Relaxed point defects in Ga5Sc3O12 (Cm)

Each is one defect in a periodic cell, named by the atoms that it adds and removes. Nearby atoms may have rearranged, and its site needn't be the most stable one. Unless it was free, the lattice is the bulk crystal's, which may come from another functional.

Sc in place of one O atom (Ga25O59Sc16, charge +1), loosely relaxed in r2SCAN:
100
Lattice="6.3318 -7.8361 -0.0022 6.3318 7.8361 -0.0022 -2.6172 0 11.5482" pbc="T T T"
O 8.274 4.678 0.541
O 8.263 -4.704 0.573
O 8.28 -1.523 0.563
O 1.941 0.019 0.563
O 8.334 1.592 0.575
Ga 4.965 -4.563 1.113
Ga 4.92 -1.516 1.214
Ga 10.97 -0.187 1.192
Ga 4.906 1.555 1.229
Ga 4.899 4.693 1.24
O 5.942 -3.044 1.447
O 5.926 0.014 1.428
O 5.857 3.134 1.429
O 5.904 6.228 1.408
O 5.749 -6.2 1.564
Sc 7.958 -3.096 1.771
Sc 1.574 -1.583 1.759
Sc 1.514 1.562 1.806
Sc 7.887 3.145 1.821
Sc 7.988 0.072 1.868
O 3.665 -4.484 2.45
O 3.597 -1.57 2.532
O 3.595 1.553 2.557
O 3.6 4.72 2.605
Ga 10.399 1.395 3.026
O 7.83 -4.696 3.311
O 7.91 -1.508 3.35
O 1.487 -0.023 3.31
O 7.31 1.605 3.322
O 7.804 4.694 3.305
Ga 3.475 -3.126 3.927
Ga 3.377 -0.094 3.91
Ga 3.36 3.126 3.932
Ga 9.748 -1.752 4.139
O 5.296 -0.163 4.205
O 5.257 3.267 4.241
O 5.536 -6.295 4.267
O 5.438 -3.157 4.251
O 5.363 6.273 4.258
Ga 6.43 -4.698 4.542
Ga 6.417 -1.599 4.516
Ga 0.101 -0.051 4.55
Ga 5.8 1.556 4.516
Ga 6.387 4.713 4.504
Sc 8.606 1.515 4.859
O 3.099 -1.609 5.099
O 3.374 1.517 5.088
O 3.113 -4.552 5.222
O 3.041 4.585 5.203
O 9.418 -0.269 5.296
O 6.864 1.535 6.117
O 6.945 -4.729 6.288
O 6.918 -1.569 6.27
O 0.633 -0.025 6.287
O 6.906 4.665 6.254
Ga 3.612 -1.584 6.861
Ga 3.597 1.523 6.931
Ga 3.627 4.616 6.948
Ga 3.702 -4.651 6.973
Ga 10.037 -0.124 7.03
O 4.545 -6.305 7.137
O 4.617 -3.098 7.218
O 4.566 -0.029 7.169
O 4.582 3.064 7.196
O 4.622 6.151 7.224
Sc 6.657 -3.144 7.541
Sc 0.329 -1.602 7.541
Sc 6.608 3.129 7.545
Sc 6.586 -0.043 7.565
Sc 0.276 1.546 7.553
O 2.321 -4.72 8.199
O 2.339 -1.578 8.221
O 8.639 -0.016 8.218
O 2.303 1.552 8.238
O 2.33 4.669 8.261
O 6.495 -4.717 9.015
O 6.496 -1.573 9.02
O 0.156 -0.025 9.014
O 6.5 1.554 8.997
O 6.509 4.665 9.005
Sc 2.219 -3.126 9.704
Sc 8.538 -1.597 9.74
Sc 2.198 -0.008 9.743
Sc 8.552 1.554 9.709
Sc 2.189 3.118 9.773
O 4.256 6.253 10.049
O 4.26 -6.266 10.063
O 4.253 -3.136 10.083
O 4.249 0.013 10.059
O 4.243 3.116 10.071
Ga 5.212 -4.7 10.342
Ga 5.192 -1.558 10.345
Ga -1.139 -0.011 10.345
Ga 5.2 4.684 10.322
Ga 5.218 1.564 10.351
O 1.856 -4.689 10.929
O 8.236 -0.009 10.907
O 1.832 -1.58 10.985
O 1.812 1.544 11
O 1.786 4.69 11.011

Sc in place of one O atom (Ga25O59Sc16, charge +3), loosely relaxed in r2SCAN:
100
Lattice="6.3318 -7.8361 -0.0022 6.3318 7.8361 -0.0022 -2.6172 0 11.5482" pbc="T T T"
O 8.397 -4.633 0.581
O 8.266 -1.382 0.636
O 2.015 0 0.594
O 8.266 1.382 0.637
O 8.396 4.633 0.581
Ga 9.691 0 0.878
Ga 4.815 -1.626 1.183
Ga 4.815 1.626 1.183
Ga 4.937 -4.693 1.254
O 5.694 0 1.331
Ga 4.938 4.693 1.254
O 6.009 -6.166 1.474
O 5.893 -3.097 1.499
O 5.893 3.096 1.499
O 6.007 6.167 1.473
Sc 7.944 -3.118 1.825
Sc 1.699 -1.618 1.773
Sc 1.7 1.618 1.773
Sc 7.944 3.118 1.825
Sc 7.423 0 2.171
Sc 11.878 0.001 2.387
O 3.634 -4.761 2.625
O 3.633 -1.549 2.625
O 3.634 1.548 2.625
O 3.634 4.76 2.626
O 7.844 -4.686 3.327
O 1.27 0 3.251
O 7.844 4.686 3.327
O 7.826 -1.604 3.396
O 7.826 1.604 3.397
Ga 3.441 -3.096 4.02
Ga 3.59 0 3.977
Ga 3.442 3.095 4.019
Ga 9.704 -1.717 4.126
O 5.576 0 4.1
Ga 9.704 1.716 4.126
O 5.41 -6.389 4.184
O 5.409 6.389 4.184
O 5.397 -3.171 4.269
O 5.397 3.171 4.268
Ga 6.391 -4.742 4.511
Ga 6.391 4.741 4.511
Ga 6.366 -1.632 4.622
Ga 6.366 1.631 4.622
Ga 0.214 -0.001 4.802
O 9.511 0 4.997
O 3.188 -1.513 5.118
O 3.189 1.513 5.118
O 3.132 -4.621 5.196
O 3.132 4.62 5.196
O 6.858 -4.747 6.272
O 6.953 -1.555 6.32
O 6.953 1.555 6.32
O 6.858 4.747 6.272
O 0.757 0 6.456
Ga 3.558 -1.55 6.942
Ga 9.875 0 6.872
Ga 3.558 1.55 6.942
Ga 3.621 -4.675 6.979
Ga 3.621 4.674 6.979
O 4.529 -6.287 7.111
O 4.529 6.287 7.11
O 4.542 -3.099 7.223
O 4.544 0 7.165
O 4.542 3.099 7.223
Sc 6.592 -3.141 7.55
Sc 0.224 -1.59 7.646
Sc 6.565 0 7.612
Sc 0.224 1.59 7.646
Sc 6.592 3.141 7.55
O 8.631 0 8.233
O 2.298 -4.697 8.267
O 2.283 -1.584 8.285
O 2.283 1.583 8.285
O 2.299 4.696 8.267
O 6.463 -4.672 9.042
O 6.463 4.672 9.042
O 6.462 -1.588 9.054
O 0.113 0 9.066
O 6.462 1.588 9.054
Sc 8.53 -1.582 9.733
Sc 8.53 1.581 9.733
Sc 2.176 -3.155 9.763
Sc 2.143 0 9.762
Sc 2.176 3.154 9.764
O 4.242 -6.252 10.116
O 4.193 0 10.078
O 4.242 6.252 10.116
O 4.214 -3.126 10.201
O 4.214 3.126 10.2
Ga 5.197 -4.686 10.382
Ga 5.149 -1.553 10.354
Ga -1.169 0 10.398
Ga 5.149 1.553 10.354
Ga 5.197 4.686 10.382
O 8.025 0 10.9
O 1.813 -4.725 11.045
O 1.726 -1.598 10.987
O 1.726 1.597 10.987
O 1.813 4.724 11.045

Sc in place of one O atom (Ga25O59Sc16, charge +5), loosely relaxed in r2SCAN:
100
Lattice="6.3318 -7.8361 -0.0022 6.3318 7.8361 -0.0022 -2.6172 0 11.5482" pbc="T T T"
O 8.532 -4.742 0.608
O 2.13 0.001 0.585
O 8.533 4.743 0.609
O 8.173 -1.522 0.658
O 8.175 1.522 0.658
Ga 4.11 -2.757 0.801
Ga 4.11 2.76 0.798
Sc 4.121 0.002 0.958
Ga 11.189 -0.001 1.227
O 5.998 -6.424 1.449
Ga 5.004 -4.953 1.404
Ga 5.007 4.952 1.406
O 6 6.424 1.449
O 5.815 -3.302 1.503
O 5.817 3.301 1.503
Sc 7.817 -3.085 1.881
Sc 7.817 3.085 1.881
Sc 1.597 -1.566 1.993
Sc 8.088 0 1.973
Sc 1.597 1.567 1.993
O 3.695 -1.532 2.285
O 3.695 1.537 2.284
O 3.597 -4.724 2.6
O 9.991 -0.001 2.628
O 3.597 4.723 2.599
O 7.875 -4.704 3.36
O 7.825 -1.578 3.373
O 1.594 0.001 3.398
O 7.825 1.577 3.374
O 7.875 4.705 3.361
O 5.449 0 3.963
Ga 3.491 -3.253 4.058
Ga 9.796 -1.561 4.081
Ga 3.504 -0.002 4.076
Ga 9.795 1.56 4.081
Ga 3.492 3.251 4.056
O 5.454 -6.259 4.212
O 5.454 6.259 4.212
O 5.419 -3.169 4.256
O 5.42 3.17 4.255
Ga 6.348 -1.576 4.535
Ga 6.347 1.576 4.535
Ga 6.427 -4.698 4.587
Ga 0.057 0.001 4.576
Ga 6.427 4.699 4.588
O 3.274 -1.607 5.05
O 3.277 1.605 5.048
O 3.151 -4.743 5.187
O 9.52 0 5.175
O 3.153 4.741 5.186
O 6.952 -4.695 6.323
O 6.828 -1.546 6.297
O 0.623 0 6.301
O 6.826 1.547 6.297
O 6.951 4.695 6.324
Ga 3.641 -1.592 6.866
Ga 3.641 1.591 6.865
Ga 3.604 -4.736 6.967
Ga 9.902 -0.001 6.987
Ga 3.605 4.735 6.966
O 4.523 -0.001 7.16
O 4.544 -6.288 7.253
O 4.524 -3.162 7.251
O 4.523 3.161 7.252
O 4.544 6.288 7.253
Sc 6.573 -3.125 7.571
Sc 0.241 -1.567 7.556
Sc 6.57 0 7.598
Sc 0.241 1.568 7.556
Sc 6.572 3.125 7.571
O 2.334 -1.583 8.205
O 2.334 1.582 8.204
O 2.303 -4.74 8.305
O 2.304 4.74 8.304
O 8.621 0 8.35
O 6.536 -4.722 9.073
O 6.474 -1.587 9.095
O 0.174 0 9.066
O 6.474 1.588 9.095
O 6.535 4.723 9.073
Sc 2.268 0 9.531
Sc 2.285 -3.142 9.6
Sc 2.287 3.142 9.598
Sc 8.474 -1.578 9.811
Sc 8.474 1.578 9.811
O 4.219 0 10.13
O 4.211 -6.256 10.221
O 4.254 -3.164 10.192
O 4.254 3.165 10.193
O 4.211 6.257 10.222
Ga 5.232 -4.715 10.371
Ga 5.175 -1.563 10.411
Ga -1.162 0 10.351
Ga 5.175 1.564 10.411
Ga 5.232 4.716 10.373
O 8.043 0 11.049
O 1.895 -1.477 11.053
O 1.895 1.477 11.051
O 1.784 -4.525 11.183
O 1.785 4.523 11.184

Sc in place of one O atom (Ga25O59Sc16, charge -1), loosely relaxed in r2SCAN:
100
Lattice="6.3318 -7.8361 -0.0022 6.3318 7.8361 -0.0022 -2.6172 0 11.5482" pbc="T T T"
O 8.271 -4.704 0.522
O 8.27 4.704 0.523
O 8.313 -1.442 0.576
O 1.996 0 0.562
O 8.311 1.441 0.576
Ga 10.011 0.003 0.93
Ga 4.887 -1.637 1.202
Ga 4.888 1.637 1.201
Ga 5 -4.725 1.271
Ga 5 4.727 1.27
O 5.96 -3.119 1.402
O 5.775 0 1.389
O 5.96 3.12 1.403
O 5.937 -6.238 1.692
O 5.935 6.242 1.689
Sc 8.003 -3.138 1.8
Sc 1.611 -1.589 1.797
Sc 1.613 1.589 1.797
Sc 8.002 3.137 1.8
Sc 7.629 -0.002 2.022
O 3.607 -4.413 2.42
O 3.609 4.413 2.421
O 3.678 -1.571 2.586
O 3.678 1.569 2.585
Sc 11.555 0.002 2.972
O 1.653 0 3.234
O 7.854 -4.668 3.306
O 7.633 -1.622 3.295
O 7.635 1.619 3.295
O 7.853 4.668 3.305
Ga 3.455 -3.175 3.929
Ga 3.571 0 3.853
Ga 3.457 3.174 3.93
Ga 9.591 -1.452 4.067
Ga 9.593 1.453 4.069
O 5.441 -0.002 4.237
O 5.393 -3.246 4.304
O 5.396 3.241 4.303
O 5.941 -6.498 4.532
O 5.939 6.493 4.527
Ga 6.489 -4.757 4.566
Ga 6.288 -1.641 4.569
Ga 6.29 1.635 4.569
Ga 6.489 4.752 4.567
Ga 0.85 -0.005 4.881
O 3.075 -4.707 5.106
O 3.121 -1.542 5.085
O 3.126 1.543 5.085
O 3.08 4.708 5.105
O 8.971 -0.001 5.368
O 6.968 -4.674 6.347
O 6.783 -1.595 6.31
O 6.783 1.595 6.311
O 6.967 4.674 6.348
O 1.072 -0.001 6.638
Ga 3.532 -4.708 6.878
Ga 3.507 -1.561 6.9
Ga 9.877 0.001 6.923
Ga 3.508 1.562 6.9
Ga 3.532 4.709 6.878
O 4.528 -6.271 7.177
O 4.468 -3.139 7.18
O 4.475 0 7.196
O 4.469 3.14 7.18
O 4.529 6.272 7.178
Sc 6.546 -0.001 7.537
Sc 6.507 -3.135 7.573
Sc 0.236 -1.599 7.598
Sc 0.237 1.599 7.595
Sc 6.507 3.135 7.573
O 2.256 -4.714 8.235
O 8.589 0 8.248
O 2.256 4.714 8.234
O 2.299 -1.627 8.321
O 2.3 1.626 8.32
O 6.421 -1.576 9.031
O 6.421 1.576 9.031
O 6.44 -4.698 9.052
O 0.098 0.001 9.056
O 6.441 4.697 9.053
Sc 8.496 -1.577 9.683
Sc 2.132 0 9.743
Sc 8.496 1.576 9.684
Sc 2.15 -3.163 9.77
Sc 2.15 3.163 9.769
O 4.189 -6.282 10.086
O 4.201 -3.122 10.096
O 4.172 -0.001 10.097
O 4.2 3.122 10.096
O 4.189 6.283 10.085
Ga 5.119 -4.708 10.341
Ga 5.119 4.708 10.342
Ga 5.139 -1.553 10.358
Ga -1.188 0 10.385
Ga 5.138 1.552 10.357
O 8.019 0 10.805
O 1.874 -4.754 11.035
O 1.775 -1.585 10.997
O 1.776 1.585 10.996
O 1.873 4.754 11.034

Sc in place of one O atom (Ga25O59Sc16, charge +2, atomic moments summing to 0.7 μB), loosely relaxed in r2SCAN:
100
Lattice="6.3318 -7.8361 -0.0022 6.3318 7.8361 -0.0022 -2.6172 0 11.5482" pbc="T T T"
O 8.275 -4.698 0.582
O 8.319 -1.508 0.583
O 1.937 0.012 0.575
O 8.306 1.569 0.582
O 8.272 4.687 0.55
Ga 4.95 -4.549 1.094
Ga 4.858 -1.531 1.201
Ga 11.064 -0.103 1.151
Ga 4.858 1.587 1.208
Ga 4.878 4.705 1.239
O 5.919 -3.034 1.449
O 5.844 0.018 1.413
O 5.84 3.144 1.433
O 5.859 6.262 1.43
O 5.767 -6.187 1.553
Sc 7.948 -3.105 1.784
Sc 1.555 -1.58 1.775
Sc 7.819 0.043 1.816
Sc 1.549 1.566 1.813
Sc 7.867 3.147 1.799
O 3.658 -4.587 2.47
O 3.573 -1.596 2.544
O 3.584 1.558 2.561
O 3.591 4.736 2.61
Ga 10.502 1.387 2.975
O 7.824 -4.69 3.315
O 7.898 -1.497 3.343
O 1.478 -0.022 3.315
O 7.391 1.582 3.304
O 7.801 4.676 3.303
Ga 3.459 -3.133 3.942
Ga 3.37 -0.096 3.929
Ga 3.358 3.119 3.946
Ga 9.74 -1.76 4.147
O 5.425 -3.161 4.24
O 5.303 -0.154 4.179
O 5.27 3.246 4.219
O 5.527 -6.295 4.282
O 5.36 6.266 4.251
Ga 6.405 -1.604 4.517
Ga 5.832 1.55 4.501
Ga 6.382 4.705 4.506
Ga 6.433 -4.69 4.553
Ga 0.1 -0.063 4.565
Sc 8.621 1.51 4.888
O 3.103 -1.612 5.107
O 3.361 1.512 5.089
O 3.129 -4.567 5.222
O 3.048 4.579 5.209
O 9.453 -0.255 5.279
O 6.9 1.533 6.097
O 6.949 -4.729 6.292
O 6.925 -1.568 6.263
O 0.637 -0.023 6.293
O 6.91 4.663 6.25
Ga 3.62 -1.581 6.869
Ga 3.597 1.52 6.929
Ga 3.718 -4.65 6.98
Ga 10.052 -0.126 7.034
Ga 3.636 4.61 6.956
O 4.55 -6.305 7.145
O 4.624 -3.095 7.225
O 4.577 -0.025 7.163
O 4.591 3.056 7.19
O 4.627 6.147 7.222
Sc 6.664 -3.145 7.543
Sc 0.335 -1.602 7.542
Sc 6.611 3.133 7.545
Sc 6.592 -0.047 7.564
Sc 0.283 1.547 7.561
O 2.329 -4.719 8.197
O 2.345 -1.576 8.224
O 8.649 -0.017 8.217
O 2.311 1.554 8.243
O 2.338 4.674 8.266
O 6.496 -4.712 9.017
O 6.506 -1.57 9.018
O 0.16 -0.026 9.014
O 6.503 1.554 8.988
O 6.513 4.664 9.002
Sc 2.229 -3.123 9.694
Sc 8.545 -1.597 9.735
Sc 2.204 -0.008 9.739
Sc 8.557 1.562 9.69
Sc 2.196 3.123 9.767
O 4.258 -6.266 10.087
O 4.26 -3.129 10.112
O 4.255 0.006 10.082
O 4.25 3.12 10.082
O 4.257 6.261 10.07
Ga 5.219 -4.699 10.348
Ga -1.123 -0.006 10.348
Ga 5.223 1.565 10.342
Ga 5.21 4.691 10.322
Ga 5.214 -1.557 10.351
O 1.837 -4.691 10.922
O 8.187 0.003 10.911
O 1.805 -1.586 10.973
O 1.787 1.55 10.986
O 1.787 4.699 11.01

Sc in place of one O atom (Ga25O59Sc16, charge +4, atomic moments summing to 0.6 μB), loosely relaxed in r2SCAN:
100
Lattice="6.3318 -7.8361 -0.0022 6.3318 7.8361 -0.0022 -2.6172 0 11.5482" pbc="T T T"
O 8.397 -4.637 0.595
O 8.277 -1.368 0.645
O 2.017 0 0.596
O 8.276 1.368 0.645
O 8.397 4.637 0.595
Ga 9.574 0 0.659
Ga 4.927 -4.671 1.249
Ga 4.776 -1.626 1.174
Ga 4.776 1.625 1.174
Ga 4.927 4.671 1.249
O 5.666 0 1.314
O 5.971 -6.165 1.462
O 5.886 -3.075 1.498
O 5.886 3.075 1.498
O 5.97 6.165 1.462
Sc 7.938 -3.14 1.847
Sc 1.669 -1.608 1.779
Sc 1.669 1.607 1.779
Sc 7.938 3.14 1.847
Sc 7.348 0 2.22
Sc 11.854 0 2.356
O 3.628 -4.76 2.628
O 3.615 -1.528 2.633
O 3.615 1.528 2.633
O 3.628 4.759 2.628
O 1.14 0 3.199
O 7.835 -4.696 3.331
O 7.835 4.695 3.331
O 7.853 -1.602 3.4
O 7.853 1.602 3.4
Ga 3.444 -3.072 4.021
Ga 3.676 0 3.99
Ga 3.444 3.072 4.021
O 5.647 0 4.067
O 5.369 -6.377 4.175
Ga 9.703 -1.756 4.177
Ga 9.703 1.756 4.177
O 5.369 6.376 4.175
O 5.404 -3.161 4.264
O 5.404 3.161 4.263
Ga 6.377 -4.744 4.51
Ga 6.377 4.744 4.51
Ga 6.399 -1.649 4.641
Ga 6.398 1.648 4.641
Ga 0.148 0 4.799
O 9.514 0 4.986
O 3.216 -1.494 5.118
O 3.217 1.493 5.118
O 3.121 -4.577 5.217
O 3.121 4.577 5.217
O 6.849 -4.743 6.269
O 6.987 -1.552 6.332
O 6.986 1.552 6.332
O 6.849 4.743 6.269
O 0.744 0 6.435
Ga 3.567 -1.543 6.945
Ga 9.876 0 6.87
Ga 3.567 1.542 6.945
Ga 3.644 -4.656 6.992
Ga 3.644 4.656 6.992
O 4.527 -6.283 7.092
O 4.527 6.283 7.092
O 4.56 -3.082 7.24
O 4.564 0 7.171
O 4.561 3.082 7.24
Sc 6.608 -3.143 7.554
Sc 0.226 -1.589 7.638
Sc 6.582 0 7.622
Sc 0.226 1.589 7.638
Sc 6.608 3.143 7.554
O 8.647 0 8.246
O 2.314 -4.691 8.272
O 2.286 -1.581 8.28
O 2.286 1.58 8.28
O 2.314 4.69 8.272
O 6.468 -4.668 9.038
O 6.468 4.668 9.037
O 6.485 -1.573 9.082
O 0.115 0 9.053
O 6.485 1.573 9.082
Sc 8.573 -1.602 9.718
Sc 8.573 1.601 9.717
Sc 2.171 -3.15 9.763
Sc 2.132 0 9.755
Sc 2.171 3.149 9.763
O 4.265 -6.248 10.111
O 4.191 0 10.092
O 4.265 6.248 10.111
O 4.211 -3.135 10.22
O 4.211 3.134 10.22
Ga 5.128 -1.567 10.326
Ga 5.127 1.566 10.326
Ga 5.215 -4.687 10.389
Ga -1.153 0 10.397
Ga 5.215 4.686 10.389
O 8.173 0 10.947
O 1.805 -4.725 11.04
O 1.705 -1.597 10.977
O 1.705 1.596 10.978
O 1.805 4.725 11.04

Ga in place of one O atom (Ga26O59Sc15, charge +1), loosely relaxed in r2SCAN:
100
Lattice="6.3318 -7.8361 -0.0022 6.3318 7.8361 -0.0022 -2.6172 0 11.5482" pbc="T T T"
O 8.274 4.697 0.535
O 8.365 -4.68 0.573
O 8.322 -1.503 0.581
O 2.006 0.009 0.561
O 8.263 1.567 0.562
Ga 4.978 -4.596 1.126
Ga 4.845 -1.555 1.208
Ga 11.144 0.052 1.211
Ga 4.881 1.609 1.228
Ga 4.868 4.767 1.259
O 5.953 -6.158 1.356
O 5.825 0.005 1.426
O 5.827 3.191 1.445
O 5.864 6.317 1.442
O 5.926 -3.048 1.453
Sc 7.958 -3.105 1.782
Sc 1.561 -1.571 1.762
Sc 7.795 0.036 1.804
Sc 1.6 1.571 1.801
Sc 7.873 3.152 1.786
O 3.654 -4.639 2.458
O 3.573 -1.62 2.559
O 3.623 1.566 2.598
O 3.59 4.773 2.64
Ga 10.321 1.315 3.129
O 7.335 1.616 3.239
O 7.828 -4.671 3.303
O 7.849 -1.505 3.339
O 1.491 -0.036 3.303
O 7.773 4.689 3.293
Ga 3.415 -3.176 3.964
Ga 3.368 -0.094 3.957
Ga 3.348 3.105 3.985
O 5.575 -6.302 4.172
O 5.386 -3.182 4.241
Ga 9.679 -1.739 4.201
O 5.287 -0.122 4.229
O 5.247 3.234 4.287
O 5.318 6.285 4.278
Ga 6.421 -4.7 4.528
Ga 6.358 -1.611 4.509
Ga 0.103 -0.057 4.54
Ga 5.939 1.563 4.477
Ga 6.352 4.714 4.497
Ga 8.685 1.459 4.718
O 3.106 -1.626 5.125
O 3.226 1.504 5.115
O 3.028 4.568 5.236
O 2.976 -4.585 5.252
O 9.239 -0.324 5.405
O 7.087 1.525 6.016
O 6.887 4.689 6.24
O 6.92 -4.733 6.277
O 6.851 -1.607 6.262
O 0.627 -0.02 6.277
Ga 3.681 -4.69 6.948
Ga 3.658 -1.588 6.88
Ga 3.602 1.519 6.927
Ga 10.027 -0.112 7.044
Ga 3.656 4.611 6.972
O 4.568 -6.316 7.12
O 4.607 -3.137 7.236
O 4.61 -0.013 7.153
O 4.622 3.046 7.176
O 4.629 6.161 7.243
Sc 6.653 -3.158 7.548
Sc 0.341 -1.593 7.535
Sc 6.653 -0.044 7.518
Sc 6.668 3.124 7.492
Sc 0.288 1.545 7.55
O 2.338 -4.725 8.224
O 2.361 -1.568 8.224
O 2.32 1.559 8.249
O 8.658 -0.012 8.271
O 2.343 4.679 8.273
O 6.51 -4.718 9.022
O 6.515 -1.561 9.009
O 0.172 -0.023 9.015
O 6.51 1.555 8.959
O 6.528 4.656 8.981
Sc 2.239 -3.129 9.699
Sc 2.21 -0.005 9.746
Sc 8.55 1.565 9.728
Sc 8.543 -1.575 9.77
Sc 2.201 3.135 9.779
O 4.277 -6.262 10.051
O 4.275 -3.131 10.126
O 4.26 0 10.071
O 4.258 3.126 10.062
O 4.267 6.265 10.076
Ga 5.229 -1.554 10.347
Ga -1.114 -0.002 10.35
Ga 5.226 1.565 10.309
Ga 5.226 4.691 10.305
Ga 5.234 -4.701 10.358
O 1.821 -4.676 10.942
O 1.817 -1.589 10.972
O 8.188 0.012 10.954
O 1.826 1.555 10.999
O 1.794 4.71 11.023

Ga in place of one O atom (Ga26O59Sc15, charge +3), loosely relaxed in r2SCAN:
100
Lattice="6.3318 -7.8361 -0.0022 6.3318 7.8361 -0.0022 -2.6172 0 11.5482" pbc="T T T"
Ga 9.874 0 0.284
O 8.325 -4.663 0.539
O 8.369 -1.406 0.542
O 8.368 1.406 0.541
O 8.325 4.664 0.538
O 2.03 0.001 0.553
Ga 4.944 -4.747 1.235
Ga 4.87 -1.604 1.218
Ga 4.871 1.604 1.218
Ga 4.944 4.747 1.235
O 5.8 0 1.426
O 5.942 -6.304 1.464
O 5.896 -3.139 1.453
O 5.896 3.14 1.453
O 5.942 6.304 1.463
Sc 7.946 -3.126 1.788
Sc 1.665 -1.589 1.755
Sc 1.665 1.59 1.756
Sc 7.947 3.127 1.787
Sc 7.679 0 2.016
O 9.922 -0.001 2.407
Ga 11.795 0 2.393
O 3.622 -4.756 2.568
O 3.619 -1.555 2.596
O 3.619 1.556 2.596
O 3.622 4.755 2.568
O 1.319 0 3.236
O 7.819 -4.682 3.283
O 7.779 -1.595 3.331
O 7.78 1.595 3.331
O 7.819 4.683 3.283
Ga 3.426 -3.118 3.976
Ga 9.696 -1.615 3.997
Ga 3.523 0.001 3.965
Ga 9.696 1.617 3.998
Ga 3.426 3.119 3.976
O 5.419 -6.41 4.136
O 5.42 6.411 4.135
O 5.376 -3.163 4.236
O 5.452 0.001 4.216
O 5.377 3.165 4.236
Ga 6.363 -4.739 4.463
Ga 6.364 4.74 4.463
Ga 6.342 -1.607 4.56
Ga 6.343 1.608 4.56
Ga 0.224 0.001 4.74
O 9.452 0.001 5.047
O 3.145 -4.686 5.111
O 3.111 -1.538 5.094
O 3.111 1.54 5.094
O 3.145 4.687 5.111
O 6.818 -4.749 6.237
O 6.818 4.751 6.237
O 6.914 -1.565 6.285
O 6.914 1.566 6.285
O 0.713 0.001 6.421
Ga 3.595 -4.686 6.895
Ga 3.511 -1.554 6.903
Ga 9.859 0.001 6.865
Ga 3.51 1.556 6.903
Ga 3.595 4.688 6.895
O 4.496 -6.285 7.15
O 4.499 -3.105 7.182
O 4.487 0.001 7.169
O 4.499 3.107 7.182
O 4.496 6.287 7.15
Sc 6.54 -3.149 7.496
Sc 6.516 0.001 7.542
Sc 6.54 3.151 7.496
Sc 0.202 -1.584 7.612
Sc 0.202 1.586 7.612
O 2.274 -4.686 8.218
O 2.274 4.688 8.218
O 2.253 -1.588 8.271
O 8.601 0.001 8.261
O 2.252 1.589 8.271
O 6.43 -4.677 9.025
O 6.457 -1.571 9.027
O 0.096 0.001 9.049
O 6.457 1.573 9.027
O 6.431 4.679 9.025
Sc 8.524 -1.653 9.606
Sc 8.524 1.654 9.606
Sc 2.125 0.001 9.749
Sc 2.13 -3.128 9.766
Sc 2.129 3.129 9.766
O 4.184 -6.274 10.104
O 4.179 -3.128 10.137
O 4.177 0.001 10.071
O 4.179 3.13 10.137
O 4.184 6.276 10.104
Ga 5.139 -4.695 10.345
Ga 5.118 -1.567 10.307
Ga 5.117 1.568 10.307
Ga 5.139 4.697 10.344
Ga -1.184 0.001 10.376
O 1.836 -4.759 11.01
O 1.774 -1.579 11.009
O 1.774 1.58 11.009
O 1.836 4.76 11.01

Ga in place of one O atom (Ga26O59Sc15, charge +5), loosely relaxed in r2SCAN:
100
Lattice="6.3318 -7.8361 -0.0022 6.3318 7.8361 -0.0022 -2.6172 0 11.5482" pbc="T T T"
O 2.314 -2.987 0.644
O 8.266 -1.55 0.609
O 8.266 1.55 0.609
O 2.315 2.987 0.644
O 2.012 0 0.697
Ga 4.193 -2.199 0.966
Ga 4.193 2.199 0.967
Ga 11.192 0 1.134
Ga 4.851 -4.81 1.197
Ga 4.851 4.809 1.196
O 5.867 -6.307 1.377
O 5.738 -3.186 1.448
O 5.737 3.186 1.447
O 5.867 6.306 1.377
Sc 7.814 -3.146 1.76
Sc 7.815 3.145 1.76
Sc 8.083 0 1.871
Sc 1.445 -1.506 1.964
Sc 1.445 1.506 1.964
O 3.546 -4.641 2.523
O 9.977 -0.001 2.531
O 3.546 4.641 2.523
O 3.599 -1.54 2.598
O 3.598 1.539 2.598
O 7.795 -4.704 3.326
O 7.878 -1.626 3.293
O 7.878 1.626 3.293
O 7.795 4.704 3.326
O 1.168 0 3.438
Ga 4 0 3.626
Ga 3.434 -3.145 3.939
Ga 9.726 -1.724 3.918
Ga 9.726 1.724 3.918
Ga 3.434 3.145 3.939
O 5.77 0 3.952
O 5.313 -6.106 4.109
O 5.314 6.107 4.109
O 5.376 -3.073 4.287
O 5.376 3.073 4.287
Ga 6.367 -4.648 4.555
Ga 6.514 -1.63 4.553
Ga -0.78 0 4.63
Ga 6.514 1.63 4.553
Ga 6.367 4.648 4.555
O 3.115 -4.621 5.12
O 3.187 -1.374 5.114
Ga 1.908 0 5.121
O 9.858 0 5.051
O 3.188 1.374 5.114
O 3.115 4.621 5.12
O 0.428 0 6.147
O 6.948 -4.75 6.273
O 7.047 -1.551 6.27
O 7.047 1.551 6.269
O 6.948 4.751 6.274
Ga 3.659 -4.698 6.877
Ga 9.956 0 6.941
Ga 3.659 4.698 6.877
Ga 3.756 -1.574 6.957
Ga 3.756 1.574 6.957
O 4.595 -6.272 7.132
O 4.684 0 7.112
O 4.595 6.272 7.132
O 4.631 -3.146 7.18
O 4.631 3.146 7.18
Sc 6.698 -3.134 7.536
Sc 6.698 3.134 7.536
Sc 0.254 -1.617 7.65
Sc 6.698 0 7.58
Sc 0.254 1.617 7.65
O 2.394 -4.711 8.224
O 2.364 -1.54 8.162
O 2.364 1.539 8.162
O 2.393 4.71 8.224
O 8.708 0 8.262
O 6.594 -4.694 9.026
O 6.551 -1.586 9.009
O 0.195 0 9.037
O 6.551 1.586 9.01
O 6.594 4.694 9.026
Sc 2.365 -3.162 9.652
Sc 8.605 -1.579 9.734
Sc 2.28 0 9.687
Sc 8.605 1.579 9.734
Sc 2.365 3.161 9.652
O 4.337 -6.261 10.149
O 4.311 0 10.088
O 4.337 6.261 10.149
O 4.369 -3.191 10.221
O 4.369 3.191 10.221
Ga 5.362 -4.741 10.399
Ga 5.279 -1.565 10.35
Ga -1.049 0 10.441
Ga 5.28 1.565 10.35
Ga 5.362 4.741 10.399
O 1.905 -1.565 10.896
O 8.108 0 10.937
O 1.904 1.564 10.895
O 1.825 -4.665 10.96
O 1.826 4.665 10.96
